Relaxed crystal structures

NaTmTi2O6 (Pmn21), relaxed in r2SCAN+rVV10:
{"group": "Pmn2_1", "cell": {"a": 7.5, "b": 5.457, "c": 5.221}, "sites": [["Na", "2a", 0, 0.2128, 0], ["Tm", "2a", 0, 0.6748, 0.4753], ["Ti", "4b", 0.2477, 0.2349, 0.4828], ["O", "2a", 0, 0.2772, 0.5751], ["O", "2a", 0, 0.7785, 0.8841], ["O", "4b", 0.1942, 0.9402, 0.3077], ["O", "4b", 0.207, 0.4617, 0.2109]]}

KNaNb2O6 (R3), relaxed in PBEsol:
{"group": "R3", "cell": {"a": 5.615, "c": 13.832}, "sites": [["Na", "3a", 0, 0, 0.274], ["K", "3a", 0, 0, 0.7612], ["Nb", "3a", 0, 0, 0.0159], ["Nb", "3a", 0, 0, 0.5162], ["O", "9b", 0.1587, 0.3364, 0.0853], ["O", "9b", 0.6663, 0.8514, 0.5867]]}

NaNbO3 (Pmc21), relaxed in r2SCAN+rVV10:
{"group": "Pmc2_1", "cell": {"a": 7.716, "b": 5.475, "c": 5.55}, "sites": [["Na", "2a", 0, 0.7402, 0.2939], ["Na", "2b", 0.5, 0.7432, 0.246], ["Nb", "4c", 0.2493, 0.244, 0.272], ["O", "2a", 0, 0.1773, 0.2229], ["O", "2b", 0.5, 0.3192, 0.252], ["O", "4c", 0.2126, 0.5426, 0.0338], ["O", "4c", 0.2854, 0.0431, 0.9524]]}

KNaNb2O6 (R3), relaxed in r2SCAN+rVV10:
{"group": "R3", "cell": {"a": 5.595, "c": 27.628}, "sites": [["Na", "3a", 0, 0, 0.137], ["Na", "3a", 0, 0, 0.387], ["K", "3a", 0, 0, 0.6302], ["K", "3a", 0, 0, 0.8803], ["Nb", "3a", 0, 0, 0.0094], ["Nb", "3a", 0, 0, 0.2588], ["Nb", "3a", 0, 0, 0.507], ["Nb", "3a", 0, 0, 0.7576], ["O", "9b", 0.8799, 0.6666, 0.0438], ["O", "9b", 0.3344, 0.1504, 0.2936], ["O", "9b", 0.8484, 0.6645, 0.5422], ["O", "9b", 0.3355, 0.1234, 0.7921]]}

RbNaNb2O6 (R3), relaxed in r2SCAN+rVV10:
{"group": "R3", "cell": {"a": 5.658, "c": 27.822}, "sites": [["Na", "3a", 0, 0, 0.138], ["Na", "3a", 0, 0, 0.3883], ["Rb", "3a", 0, 0, 0.6302], ["Rb", "3a", 0, 0, 0.8802], ["Nb", "3a", 0, 0, 0.0108], ["Nb", "3a", 0, 0, 0.26], ["Nb", "3a", 0, 0, 0.5077], ["Nb", "3a", 0, 0, 0.7586], ["O", "9b", 0.8596, 0.6693, 0.0448], ["O", "9b", 0.3301, 0.1598, 0.2947], ["O", "9b", 0.8374, 0.6649, 0.542], ["O", "9b", 0.3361, 0.145, 0.7921]]}

RbNbO3 (R3m), relaxed in r2SCAN+rVV10:
{"group": "R3m", "cell": {"a": 5.75, "c": 7.074}, "sites": [["Rb", "3a", 0, 0, 0], ["Nb", "3a", 0, 0, 0.4828], ["O", "9b", 0.1637, 0.8363, 0.3491]]}

Rb2Na3Nb5O15 (R3c), relaxed in r2SCAN+rVV10:
{"group": "R3c", "cell": {"a": 5.62, "c": 69.307}, "sites": [["Na", "6a", 0, 0, 0.0554], ["Rb", "6a", 0, 0, 0.1523], ["Na", "6a", 0, 0, 0.2552], ["Rb", "6a", 0, 0, 0.3526], ["Na", "6a", 0, 0, 0.4557], ["Nb", "6a", 0, 0, 0.0043], ["Nb", "6a", 0, 0, 0.1033], ["Nb", "6a", 0, 0, 0.205], ["Nb", "6a", 0, 0, 0.303], ["Nb", "6a", 0, 0, 0.4044], ["O", "18b", 0.8432, 0.6687, 0.0183], ["O", "18b", 0.336, 0.1261, 0.1168], ["O", "18b", 0.8798, 0.6692, 0.2186], ["O", "18b", 0.3353, 0.1593, 0.317], ["O", "18b", 0.8825, 0.6645, 0.4175]]}

RbNa2Nb3O9 (P6mm), relaxed in r2SCAN+rVV10:
{"group": "P6mm", "cell": {"a": 7.652, "c": 4.174}, "sites": [["Rb", "1a", 0, 0, 0.53], ["Na", "2b", "1/3", "2/3", 0.3627], ["Nb", "3c", 0.5, 0, -0.1381], ["O", "3c", 0.5, 0, 0.3001], ["O", "6e", 0.2152, 0.7848, -0.1986]]}
